Relaxed structures: Fm-3m Pt(100) on Amm2 KNbO3(100)

4 cells of Pt(100) on 2 of KNbO3(100), with [01-1] along [010]; the film is strained by +2.4% and +2.1% in the plane and −3.8% along its normal. The learned potential PET-MAD placed the film on the substrate, for up to three pairs of terminations. DFT then relaxed up to 6 Å on each side of the interface, with the rest of the substrate held and the rest of the film rigid, and the same atoms of each slab alone.

The interface (K10Nb10O30Pt24), relaxed in r2SCAN+rVV10:
74
Lattice="-4.0121 4.025 0 -4.038 -4.025 0 0 0 44.8" pbc="T T F"
K -3.964 0.061 6.584
O -5.939 2.098 6.681
Nb -2.054 -2.048 8.435
O -4.005 -1.91 8.556
O -5.933 0.022 8.56
O -1.949 0.147 8.575
O -3.867 2.069 8.576
Nb -2.005 2.011 8.848
K -8.046 0.001 10.643
O -5.977 -1.949 10.689
K -4.016 0.008 10.67
O -5.964 2.078 10.747
Nb -2.086 -2.08 12.69
O -3.967 -1.966 12.69
O -5.991 0.064 12.69
O -1.966 0.064 12.69
Nb -2.074 1.945 12.69
O -3.954 2.059 12.69
O -5.982 -1.951 14.672
O -1.957 -1.951 14.672
K -4.038 -0.013 14.672
K -0.013 -0.013 14.672
Nb -2.086 -2.08 16.655
O -3.967 -1.966 16.655
O -5.991 0.064 16.655
O -1.966 0.064 16.655
Nb -2.074 1.945 16.655
O -3.954 2.059 16.655
O -5.982 -1.951 18.638
O -1.957 -1.951 18.638
K -4.038 -0.013 18.638
K -0.013 -0.013 18.638
Nb -2.086 -2.08 20.62
O -3.967 -1.966 20.62
O -5.991 0.064 20.62
O -1.966 0.064 20.62
Nb -2.074 1.945 20.62
O -3.954 2.059 20.62
O -5.979 -1.949 22.599
K -8.044 0.005 22.618
O -5.959 2.081 22.605
K -4.019 0.004 22.66
Nb -6.038 2.004 24.458
O -3.893 -1.952 24.637
O -5.974 0.135 24.639
O -1.926 0.045 24.66
O -3.971 2.097 24.662
Nb -2.032 1.985 24.759
K -4.034 -4.02 26.385
O -5.888 -1.869 26.578
Pt -5.531 -1.541 28.588
Pt -3.543 0.434 28.863
Pt -5.554 2.441 28.913
Pt -7.517 0.481 29.059
Pt -3.598 -1.541 30.749
Pt -1.549 0.464 30.73
Pt -3.507 2.427 30.732
Pt -5.517 0.387 30.753
Pt -5.569 -1.586 32.649
Pt -7.565 0.438 32.6
Pt -3.542 0.434 32.624
Pt -5.549 2.447 32.627
Pt -3.547 -1.576 34.502
Pt -5.553 0.436 34.502
Pt -1.528 0.436 34.502
Pt -3.534 2.449 34.502
Pt -5.557 -1.577 36.389
Pt -7.563 0.436 36.389
Pt -3.538 0.436 36.389
Pt -5.544 2.449 36.389
Pt -3.545 -1.575 38.228
Pt -5.551 0.437 38.228
Pt -1.526 0.437 38.228
Pt -3.532 2.45 38.228

The strained slab of Fm-3m Pt(100) alone (Pt24), relaxed in r2SCAN+rVV10:
24
Lattice="-4.0121 4.025 0 -4.038 -4.025 0 0 0 22.4" pbc="T T F"
Pt -5.477 -1.512 6.541
Pt -7.483 0.5 6.541
Pt -3.458 0.501 6.541
Pt -5.464 2.513 6.541
Pt -3.465 -1.512 8.389
Pt -5.471 0.501 8.39
Pt -1.446 0.501 8.389
Pt -3.452 2.513 8.39
Pt -5.478 -1.512 10.264
Pt -7.484 0.501 10.264
Pt -3.459 0.5 10.264
Pt -5.466 2.513 10.264
Pt -3.466 -1.512 12.143
Pt -5.472 0.501 12.143
Pt -1.447 0.501 12.143
Pt -3.453 2.513 12.143
Pt -5.477 -1.512 14.029
Pt -7.483 0.5 14.029
Pt -3.458 0.5 14.029
Pt -5.464 2.513 14.029
Pt -3.464 -1.511 15.869
Pt -5.47 0.502 15.869
Pt -1.445 0.502 15.869
Pt -3.451 2.514 15.869
